Relaxed structures: C2/c Pd5B2(201) on P41212 TeO2(101)

2 cells of Pd5B2(201) on 2 of TeO2(101), with [010] along [010]; the film is strained by +0.5% and −3.8% in the plane and +2.6% along its normal. The learned potential PET-MAD placed the film on the substrate, for up to three pairs of terminations. DFT then relaxed up to 6 Å on each side of the interface, with the rest of the substrate held and the rest of the film rigid, and the same atoms of each slab alone.

The strained slab of C2/c Pd5B2(201) alone (24 B and 60 Pd atoms), relaxed in r2SCAN+rVV10:
84
Lattice="4.7759 0 0 0 17.9522 0 0 0 25.6" pbc="T T F"
Pd 1.646 4.725 7.209
Pd 4.035 13.702 7.209
B 1.156 2.725 7.35
Pd 4.097 6.243 7.333
B 3.545 11.703 7.349
Pd 1.71 15.219 7.333
Pd 2.317 1.063 7.356
Pd 4.705 10.04 7.356
Pd 4.026 3.269 7.765
B 3.41 8.125 7.762
Pd 1.639 12.245 7.766
B 1.023 17.101 7.762
Pd 0.05 0.74 8.688
Pd 2.438 9.716 8.688
B 3.045 4.948 8.76
B 0.658 13.925 8.759
Pd 2.299 6.84 9.223
Pd 4.686 15.816 9.222
Pd 1.77 3.073 9.338
Pd 4.737 8.139 9.317
Pd 4.158 12.05 9.338
Pd 2.348 17.115 9.318
B 2.955 1.181 9.512
B 0.567 10.158 9.511
Pd 0.046 5.227 9.854
Pd 2.433 14.203 9.855
Pd 4.029 2.654 10.755
Pd 1.641 11.63 10.755
B 3.518 15.735 11.05
B 1.129 6.759 11.05
Pd 1.706 1.128 11.232
Pd 4.093 10.104 11.231
Pd 2.403 4.974 11.271
Pd 1.724 8.79 11.301
Pd 0.015 13.95 11.271
Pd 4.112 17.765 11.301
B 1.134 3.162 11.511
B 3.522 12.138 11.511
Pd 4.003 7.21 11.822
Pd 1.615 16.186 11.823
Pd 0.096 4.631 12.731
Pd 2.484 13.608 12.731
B 2.922 8.667 13.092
B 0.534 17.643 13.092
Pd 2.389 3.075 13.23
Pd 1.684 6.883 13.227
Pd 0.001 12.052 13.23
Pd 4.072 15.86 13.227
Pd 4.764 1.731 13.32
Pd 2.376 10.707 13.32
B 2.969 5.112 13.484
B 0.581 14.088 13.484
Pd 2.444 0.194 13.767
Pd 0.056 9.17 13.767
Pd 4.043 6.602 14.694
Pd 1.655 15.578 14.694
B 3.463 1.721 14.994
B 1.075 10.697 14.994
Pd 1.73 5.03 15.2
Pd 4.118 14.006 15.2
Pd 4.108 3.732 15.295
Pd 2.272 8.733 15.267
Pd 1.72 12.708 15.295
Pd 4.66 17.709 15.267
Pd 1.527 2.067 15.713
Pd 3.915 11.043 15.713
B 1.018 6.848 15.852
B 3.406 15.824 15.852
Pd 0.004 8.416 16.837
Pd 2.391 17.392 16.837
Pd 3.909 1.746 17.131
Pd 1.521 10.723 17.131
B 0.526 3.458 17.152
B 2.914 12.435 17.152
Pd 0.03 5.506 17.337
Pd 2.418 14.482 17.337
B 0.443 0.093 17.357
Pd 2.434 6.997 17.371
B 2.831 9.069 17.357
Pd 0.046 15.973 17.371
Pd 2.42 4.029 17.655
Pd 0.032 13.005 17.655
Pd 1.45 1.52 18.424
Pd 3.838 10.496 18.424

The interface (24 B, 80 O, 60 Pd and 40 Te atoms), relaxed in r2SCAN+rVV10:
204
Lattice="4.7759 0 0 0 17.9522 0 0 0 44.8" pbc="T T F"
O 3.868 0.232 6.663
O 3.868 9.208 6.663
Te 4.733 7.467 6.765
Te 4.733 16.443 6.765
O 0.721 5.413 6.906
O 0.721 14.389 6.906
O 4.028 2.971 7.164
O 4.028 11.947 7.164
Te 2.676 1.696 7.493
Te 2.676 10.672 7.493
O 3.372 6.709 7.843
O 3.372 15.685 7.843
O 1.035 8.15 8.252
O 1.035 17.126 8.252
Te 0.17 4.393 8.388
Te 0.17 13.369 8.388
O 1.564 3.124 8.644
O 1.564 12.101 8.644
O 3.112 1.051 9.231
O 3.112 10.027 9.231
O 1.621 5.573 9.535
Te 2.272 7.318 9.526
O 1.621 14.549 9.535
Te 2.272 16.294 9.526
Te 4.685 1.395 10.675
Te 4.685 10.371 10.675
O 0.658 7.744 10.836
O 0.658 16.72 10.836
O 4.13 3.183 10.887
O 4.13 12.16 10.887
O 3.628 5.796 11.394
O 3.628 14.772 11.394
Te 2.497 4.29 11.696
Te 2.497 13.266 11.696
O 3.543 0.507 11.899
O 3.543 9.484 11.899
O 1.155 1.86 12.319
O 1.155 10.836 12.319
Te 0.109 7.053 12.522
Te 0.109 16.029 12.522
O 1.233 5.567 12.809
O 1.233 14.544 12.809
O 1.731 8.14 13.333
O 1.731 17.116 13.333
O 3.044 3.693 13.398
O 3.044 12.669 13.398
Te 2.279 0.957 13.533
Te 2.279 9.933 13.533
Te 4.667 3.952 14.729
Te 4.667 12.928 14.729
O 0.656 1.215 14.864
O 4.119 5.744 14.93
O 0.656 10.191 14.864
O 4.119 14.72 14.93
O 3.62 8.317 15.453
O 3.62 17.293 15.453
Te 2.497 6.831 15.74
Te 2.497 15.807 15.74
O 3.543 3.049 15.943
O 3.543 12.025 15.943
O 1.155 4.401 16.363
O 1.155 13.377 16.363
Te 0.109 0.618 16.566
Te 0.109 9.594 16.566
O 1.233 8.109 16.853
O 1.233 17.085 16.853
O 1.731 1.705 17.376
O 3.044 6.234 17.442
O 1.731 10.681 17.376
O 3.044 15.21 17.442
Te 2.279 3.498 17.577
Te 2.279 12.474 17.577
Te 4.667 6.493 18.773
Te 4.667 15.469 18.773
O 0.656 3.756 18.908
O 0.656 12.732 18.908
O 4.119 8.285 18.973
O 4.119 17.261 18.973
O 3.62 1.882 19.497
O 3.62 10.858 19.497
Te 2.497 0.396 19.784
Te 2.497 9.372 19.784
O 3.543 5.59 19.987
O 3.543 14.566 19.987
O 1.155 6.942 20.407
O 1.155 15.918 20.407
Te 0.12 3.169 20.624
Te 0.095 12.157 20.618
O 1.225 1.655 20.913
O 1.214 10.659 20.925
O 1.815 4.201 21.367
O 3.066 8.812 21.499
O 1.714 13.211 21.459
O 3.007 17.689 21.477
Te 2.275 6.008 21.63
Te 2.272 15.026 21.634
Te 4.704 0.089 22.715
O 4.044 1.855 22.825
Te 4.746 9.113 22.777
O 0.606 15.304 22.896
O 0.675 6.08 22.981
O 4.128 10.845 23.136
O 3.592 13.432 23.496
O 3.759 4.289 23.798
Te 2.524 2.846 23.903
Te 2.437 12.039 23.901
O 3.734 8.087 24.012
O 3.614 17.207 24.06
O 1.198 0.658 24.227
O 1.32 9.479 24.385
Te 0.122 14.801 24.664
Te 0.272 5.541 24.773
O 1.234 13.285 24.94
O 2.06 6.608 25.218
O 1.389 4.068 25.254
O 1.588 15.992 25.335
O 3.145 1.907 25.433
Te 2.446 8.452 25.544
Te 2.383 17.869 25.571
O 3.236 11.703 25.692
B 3.075 11.42 26.993
Pd 3.651 6.381 27.235
Pd 1.2 15.372 27.449
Pd 1.895 4.157 27.693
Pd 3.692 9.447 27.651
Pd 3.637 16.982 27.743
Pd 1.155 0.467 27.82
Pd 1.288 8.069 27.814
Pd 4.289 13.077 27.786
B 0.642 2.562 27.953
B 3.095 14.972 28.122
Pd 3.529 1.923 28.19
B 0.592 6.078 28.213
Pd 1.423 11.024 28.295
Pd 4.459 4.412 29.2
Pd 2.124 13.502 29.33
B 0.256 9.41 29.364
B 2.608 0.399 29.511
Pd 2.024 6.079 29.699
Pd 4.47 15.059 29.711
Pd 4.367 7.437 29.785
Pd 3.799 11.158 29.753
Pd 1.366 2.207 29.858
B 2.527 4.053 29.866
B 0.169 12.975 29.863
Pd 2.08 16.371 29.901
Pd 2.101 9.009 30.318
Pd 4.504 17.941 30.284
Pd 3.656 2.615 31.251
Pd 1.278 11.584 31.257
B 3.173 7.497 31.563
B 0.785 16.462 31.583
Pd 1.345 4.178 31.696
Pd 3.731 13.116 31.676
Pd 2.045 0.344 31.775
Pd 3.726 5.46 31.792
Pd 4.44 9.306 31.757
Pd 1.32 14.414 31.848
B 3.206 11.092 31.932
B 0.752 2.175 32.048
Pd 1.261 7.027 32.254
Pd 3.651 16.004 32.282
Pd 4.517 0.663 33.203
Pd 2.129 9.639 33.203
B 0.214 5.584 33.53
B 2.602 14.56 33.53
Pd 2.028 2.212 33.734
Pd 3.733 7.389 33.713
Pd 4.416 11.188 33.734
Pd 1.345 16.365 33.713
Pd 4.408 3.543 33.801
Pd 2.02 12.519 33.801
B 2.625 0.173 33.957
B 0.237 9.149 33.957
Pd 2.089 5.063 34.258
Pd 4.477 14.039 34.258
Pd 1.336 7.653 35.184
Pd 3.724 16.629 35.184
B 3.198 3.597 35.56
B 0.81 12.573 35.56
Pd 1.421 0.259 35.696
Pd 4.326 5.513 35.687
Pd 3.809 9.235 35.696
Pd 1.938 14.489 35.687
Pd 3.805 1.588 35.776
Pd 1.417 10.564 35.776
B 3.073 7.403 36.343
B 0.685 16.379 36.343
Pd 1.308 3.316 36.353
Pd 3.696 12.292 36.353
B 0.334 1.673 37.423
Pd 2.179 5.757 37.392
B 2.722 10.65 37.423
Pd 4.567 14.733 37.392
B 0.251 5.184 37.629
B 2.638 14.16 37.629
Pd 3.828 3.517 37.738
Pd 1.44 12.493 37.738
Pd 4.576 7.224 37.792
Pd 2.149 8.688 37.823
Pd 2.188 16.201 37.792
Pd 4.537 17.664 37.823
Pd 2.174 1.265 38.123
Pd 4.562 10.241 38.123

The strained slab of C2/c Pd5B2(201) alone (24 B and 60 Pd atoms), relaxed in r2SCAN+rVV10:
84
Lattice="4.7759 0 0 0 17.9522 0 0 0 24" pbc="T T F"
Pd 3.673 6.415 6.662
Pd 1.286 15.39 6.661
Pd 1.271 0.403 7
Pd 2.003 4.111 7.024
Pd 1.281 7.974 6.977
Pd 3.658 9.38 7.002
Pd 4.393 13.087 7.024
Pd 3.67 16.95 6.976
B 0.83 2.418 7.069
B 3.216 11.397 7.071
B 0.766 5.986 7.275
B 3.156 14.961 7.274
Pd 3.678 1.924 7.48
Pd 1.289 10.899 7.481
Pd 4.542 4.423 8.465
Pd 2.155 13.398 8.464
B 2.691 0.29 8.559
B 0.301 9.266 8.562
Pd 2.064 6.061 8.939
Pd 4.452 15.037 8.939
Pd 1.444 2.161 9.059
Pd 4.449 7.364 9.12
Pd 3.831 11.138 9.06
Pd 2.062 16.341 9.12
B 2.636 4.042 9.203
B 0.249 13.019 9.204
Pd 2.129 8.96 9.558
Pd 4.517 17.937 9.558
Pd 3.7 2.577 10.491
Pd 1.312 11.553 10.492
B 3.203 7.48 10.819
B 0.815 16.456 10.819
Pd 1.358 4.127 10.929
Pd 3.746 13.103 10.93
Pd 2.087 0.309 11.023
Pd 4.476 9.285 11.022
Pd 3.737 5.418 11.058
Pd 1.349 14.394 11.057
B 0.815 2.105 11.254
B 3.202 11.082 11.254
Pd 1.288 6.992 11.516
Pd 3.676 15.969 11.516
Pd 4.542 0.629 12.452
Pd 2.154 9.605 12.452
B 0.239 5.55 12.779
B 2.627 14.526 12.779
Pd 2.053 2.179 12.983
Pd 3.758 7.355 12.962
Pd 4.441 11.155 12.983
Pd 1.37 16.331 12.962
Pd 4.433 3.51 13.05
Pd 2.045 12.486 13.05
B 2.65 0.139 13.206
B 0.262 9.115 13.206
Pd 2.114 5.029 13.507
Pd 4.502 14.005 13.507
Pd 1.361 7.619 14.434
Pd 3.749 16.595 14.434
B 3.223 3.563 14.809
B 0.835 12.539 14.809
Pd 1.446 0.225 14.945
Pd 4.351 5.479 14.936
Pd 3.834 9.201 14.945
Pd 1.963 14.455 14.936
Pd 3.83 1.554 15.025
Pd 1.442 10.53 15.025
Pd 1.333 3.282 15.603
B 3.098 7.37 15.592
Pd 3.721 12.258 15.603
B 0.71 16.346 15.592
Pd 2.203 5.723 16.641
Pd 4.591 14.699 16.641
B 0.358 1.639 16.673
B 2.747 10.616 16.673
B 0.275 5.15 16.878
B 2.663 14.126 16.878
Pd 3.853 3.483 16.987
Pd 4.601 7.191 17.041
Pd 1.465 12.459 16.987
Pd 2.213 16.167 17.041
Pd 2.173 8.654 17.072
Pd 4.561 17.63 17.072
Pd 2.199 1.231 17.372
Pd 4.587 10.207 17.372

The interface (24 B, 80 O, 60 Pd and 40 Te atoms), relaxed in r2SCAN+rVV10:
204
Lattice="4.7759 0 0 0 17.9522 0 0 0 44.8" pbc="T T F"
O 3.868 0.232 6.632
O 3.868 9.208 6.632
Te 4.733 7.467 6.734
Te 4.733 16.443 6.734
O 0.721 5.413 6.875
O 0.721 14.389 6.875
O 4.028 2.971 7.133
O 4.028 11.947 7.133
Te 2.676 1.696 7.463
Te 2.676 10.672 7.463
O 3.372 6.709 7.812
O 3.372 15.685 7.812
O 1.035 8.15 8.221
O 1.035 17.126 8.221
Te 0.17 4.393 8.357
Te 0.17 13.369 8.357
O 1.564 3.124 8.613
O 1.564 12.101 8.613
O 3.112 1.051 9.2
O 3.112 10.027 9.2
O 1.621 5.573 9.504
Te 2.272 7.318 9.495
O 1.621 14.549 9.504
Te 2.272 16.294 9.495
Te 4.685 1.395 10.644
Te 4.685 10.371 10.644
O 0.658 7.744 10.805
O 0.658 16.72 10.805
O 4.13 3.183 10.856
O 4.13 12.16 10.856
O 3.628 5.796 11.363
O 3.628 14.772 11.363
Te 2.497 4.29 11.665
Te 2.497 13.266 11.665
O 3.543 0.507 11.868
O 3.543 9.484 11.868
O 1.155 1.86 12.288
O 1.155 10.836 12.288
Te 0.109 7.053 12.491
Te 0.109 16.029 12.491
O 1.233 5.567 12.778
O 1.233 14.544 12.778
O 1.731 8.14 13.302
O 1.731 17.116 13.302
O 3.044 3.693 13.367
O 3.044 12.669 13.367
Te 2.279 0.957 13.502
Te 2.279 9.933 13.502
Te 4.667 3.952 14.698
Te 4.667 12.928 14.698
O 0.656 1.215 14.833
O 0.656 10.191 14.833
O 4.119 5.744 14.899
O 4.119 14.72 14.899
O 3.62 8.317 15.422
O 3.62 17.293 15.422
Te 2.497 6.831 15.709
Te 2.497 15.807 15.709
O 3.543 3.049 15.912
O 3.543 12.025 15.912
O 1.155 4.401 16.332
O 1.155 13.377 16.332
Te 0.109 0.618 16.535
Te 0.109 9.594 16.535
O 1.233 8.109 16.822
O 1.233 17.085 16.822
O 1.731 1.705 17.345
O 1.731 10.681 17.345
O 3.044 6.234 17.411
O 3.044 15.21 17.411
Te 2.279 3.498 17.546
Te 2.279 12.474 17.546
Te 4.667 6.493 18.742
Te 4.667 15.469 18.742
O 0.656 3.756 18.877
O 4.119 8.285 18.942
O 0.656 12.732 18.877
O 4.119 17.261 18.942
O 3.62 1.882 19.465
O 3.62 10.858 19.465
Te 2.497 0.396 19.753
Te 2.497 9.372 19.753
O 3.543 5.59 19.956
O 3.543 14.566 19.956
O 1.155 6.942 20.376
O 1.155 15.918 20.376
Te 0.111 3.161 20.581
Te 0.106 12.121 20.585
O 1.244 1.663 20.868
O 1.241 10.648 20.885
O 1.728 4.258 21.372
O 3.047 8.74 21.442
O 1.727 13.235 21.417
O 3.06 17.717 21.449
Te 2.287 6.055 21.586
Te 2.292 15.014 21.596
Te 4.68 0.032 22.778
O 4.134 1.834 22.866
O 0.639 6.315 22.938
Te 4.655 9.047 22.862
O 4.042 10.844 22.948
O 0.739 15.316 23.078
O 3.68 4.355 23.412
Te 2.496 2.882 23.648
O 3.663 13.43 23.713
Te 2.518 11.906 23.922
O 3.478 8.125 24.027
O 3.423 17.154 23.964
O 0.97 0.452 24.532
O 1.057 9.551 24.499
Te 0.069 5.634 24.602
O 1.329 4.236 24.847
Te 0.172 14.693 24.793
O 1.28 13.216 25.154
O 3.021 2.197 25.305
O 1.521 6.891 25.516
O 3.093 11.177 25.537
Te 2.386 17.725 25.604
Te 2.261 8.674 25.74
O 1.83 15.875 25.677
Pd 2.159 3.492 26.84
Pd 4.443 12.244 26.798
Pd 3.608 15.047 27.471
Pd 1.28 6.109 27.665
Pd 3.532 0.156 27.988
Pd 3.628 7.649 27.99
Pd 1.138 16.659 28
Pd 1.17 9.053 28.105
B 0.691 11.105 28.081
Pd 1.943 12.827 28.123
B 3.045 2.311 28.187
Pd 4.482 3.853 28.184
B 3.155 5.635 28.328
B 0.546 14.656 28.433
Pd 1.153 1.536 28.576
Pd 3.522 10.508 28.673
Pd 2.13 4.149 29.58
Pd 4.387 13.115 29.565
B 0.188 17.91 29.596
B 2.532 9.06 29.888
Pd 4.425 5.8 30.029
Pd 1.925 14.761 30.017
Pd 3.71 1.824 30.126
Pd 1.261 10.87 30.141
Pd 4.291 16.032 30.112
Pd 2.029 7.077 30.19
B 0.193 3.751 30.325
B 2.47 12.735 30.288
Pd 4.455 8.61 30.605
Pd 2.024 17.61 30.611
Pd 1.197 2.272 31.57
Pd 3.555 11.255 31.565
B 0.743 7.179 31.909
B 3.105 16.187 31.916
Pd 3.668 3.813 32.013
Pd 1.243 12.821 32.023
Pd 1.265 5.136 32.148
Pd 1.981 8.989 32.092
Pd 3.619 14.133 32.135
Pd 4.378 17.936 32.082
B 3.122 1.791 32.303
B 0.685 10.801 32.348
Pd 3.594 6.676 32.607
Pd 1.183 15.659 32.591
Pd 2.039 0.276 33.451
Pd 4.427 9.252 33.451
B 2.524 5.254 33.861
B 0.136 14.23 33.861
Pd 4.279 1.818 34.114
Pd 1.911 3.198 34.062
Pd 1.302 7.093 34.083
Pd 1.891 10.794 34.114
Pd 4.299 12.174 34.062
Pd 3.69 16.069 34.083
B 2.583 8.812 34.382
B 0.194 17.788 34.382
Pd 4.388 4.692 34.586
Pd 2 13.668 34.586
Pd 3.695 7.254 35.5
Pd 1.307 16.23 35.5
B 0.723 3.184 35.805
B 3.11 12.161 35.805
Pd 1.447 1.198 35.943
Pd 3.835 10.174 35.943
Pd 1.859 5.121 35.991
Pd 4.247 14.097 35.991
Pd 1.507 8.873 36.292
Pd 3.895 17.849 36.292
Pd 3.655 2.887 36.727
Pd 1.268 11.863 36.727
B 0.601 7.046 36.754
B 2.989 16.022 36.754
B 2.702 1.234 37.561
B 0.315 10.21 37.561
Pd 4.484 5.335 37.699
Pd 2.096 14.311 37.699
B 2.578 4.665 37.905
B 0.19 13.641 37.905
Pd 1.349 3.031 37.982
Pd 3.737 12.007 37.982
Pd 4.338 8.354 38.065
Pd 1.951 17.33 38.065
Pd 2.083 6.696 38.177
Pd 4.471 15.672 38.177

The strained slab of C2/c Pd5B2(201) alone (24 B and 60 Pd atoms), relaxed in r2SCAN+rVV10:
84
Lattice="4.7759 0 0 0 17.9522 0 0 0 25.6" pbc="T T F"
Pd 2.171 3.554 7.186
Pd 4.56 12.532 7.186
Pd 1.26 6.103 7.966
Pd 3.647 15.079 7.966
B 3.183 2.104 8.22
B 0.796 11.08 8.219
Pd 3.615 0.051 8.292
Pd 3.621 7.581 8.292
Pd 1.227 9.027 8.291
Pd 1.233 16.557 8.293
Pd 4.499 3.787 8.43
B 3.163 5.542 8.448
Pd 2.112 12.763 8.43
B 0.775 14.518 8.448
Pd 1.24 1.506 8.817
Pd 3.629 10.483 8.816
Pd 2.121 4.158 9.879
B 2.575 8.961 9.904
Pd 4.51 13.134 9.88
B 0.186 17.938 9.906
Pd 3.726 1.842 10.326
Pd 4.371 5.764 10.265
Pd 1.339 10.817 10.326
Pd 1.983 14.74 10.265
Pd 1.978 7.057 10.454
Pd 4.366 16.033 10.454
B 0.195 3.755 10.599
B 2.583 12.73 10.598
Pd 4.433 8.621 10.864
Pd 2.045 17.597 10.864
Pd 1.206 2.245 11.793
Pd 3.595 11.222 11.793
B 0.732 7.199 12.172
B 3.119 16.175 12.172
Pd 4.381 0.008 12.342
Pd 3.658 3.798 12.264
Pd 1.993 8.984 12.343
Pd 1.271 12.773 12.264
Pd 1.248 5.134 12.399
Pd 3.636 14.11 12.4
B 3.12 1.783 12.551
B 0.732 10.759 12.551
Pd 3.584 6.667 12.849
Pd 1.196 15.643 12.849
Pd 2.036 0.267 13.701
Pd 4.424 9.243 13.701
B 2.521 5.245 14.111
B 0.133 14.221 14.111
Pd 1.908 3.188 14.312
Pd 1.299 7.083 14.333
Pd 4.296 12.165 14.312
Pd 3.687 16.059 14.333
Pd 4.276 1.809 14.364
Pd 1.888 10.785 14.364
B 2.58 8.803 14.632
B 0.192 17.779 14.632
Pd 4.385 4.682 14.836
Pd 1.997 13.659 14.836
Pd 3.692 7.245 15.75
Pd 1.304 16.221 15.75
B 0.72 3.175 16.055
B 3.108 12.151 16.055
Pd 1.444 1.189 16.193
Pd 1.856 5.111 16.241
Pd 3.832 10.165 16.193
Pd 4.244 14.087 16.241
Pd 1.504 8.863 16.542
Pd 3.892 17.839 16.542
Pd 3.653 2.878 16.977
B 0.598 7.037 17.004
Pd 1.265 11.854 16.977
B 2.986 16.013 17.004
B 2.7 1.224 17.811
B 0.312 10.2 17.811
Pd 4.481 5.326 17.949
Pd 2.093 14.302 17.949
Pd 1.347 3.022 18.232
B 2.575 4.655 18.155
Pd 3.735 11.998 18.232
B 0.187 13.631 18.155
Pd 4.336 8.344 18.314
Pd 1.948 17.32 18.314
Pd 2.08 6.686 18.427
Pd 4.468 15.662 18.427
